Relaxed crystal structures

Ta6Ni16Si7 (Fm-3m), relaxed in r2SCAN:
{"group": "Fm-3m", "cell": {"a": 11.142}, "sites": [["Ta", "24e", 0.2961, 0, 0], ["Ni", "32f", 0.1167, 0.1167, 0.1167], ["Ni", "32f", 0.3325, 0.3325, 0.3325], ["Si", "4a", 0, 0, 0], ["Si", "24d", 0, 0.25, 0.25]]}

Sc6Rh16Si7 (Fm-3m), relaxed in r2SCAN:
{"group": "Fm-3m", "cell": {"a": 11.939}, "sites": [["Sc", "24e", 0.2866, 0, 0], ["Rh", "32f", 0.1186, 0.1186, 0.1186], ["Rh", "32f", 0.3412, 0.3412, 0.3412], ["Si", "4a", 0, 0, 0], ["Si", "24d", 0, 0.25, 0.25]]}

Sc6Rh8Pt8Si7 (Fm-3m), relaxed in r2SCAN:
{"group": "Fm-3m", "cell": {"a": 12.077}, "sites": [["Sc", "24e", 0.2818, 0, 0], ["Rh", "32f", 0.1174, 0.1174, 0.1174], ["Pt", "32f", 0.34, 0.34, 0.34], ["Si", "4a", 0, 0, 0], ["Si", "24d", 0, 0.25, 0.25]]}

V6Ni16Si7 (Fm-3m), relaxed in r2SCAN:
{"group": "Fm-3m", "cell": {"a": 10.997}, "sites": [["V", "24e", 0.303, 0, 0], ["Ni", "32f", 0.117, 0.117, 0.117], ["Ni", "32f", 0.3324, 0.3324, 0.3324], ["Si", "4a", 0, 0, 0], ["Si", "24d", 0, 0.25, 0.25]]}
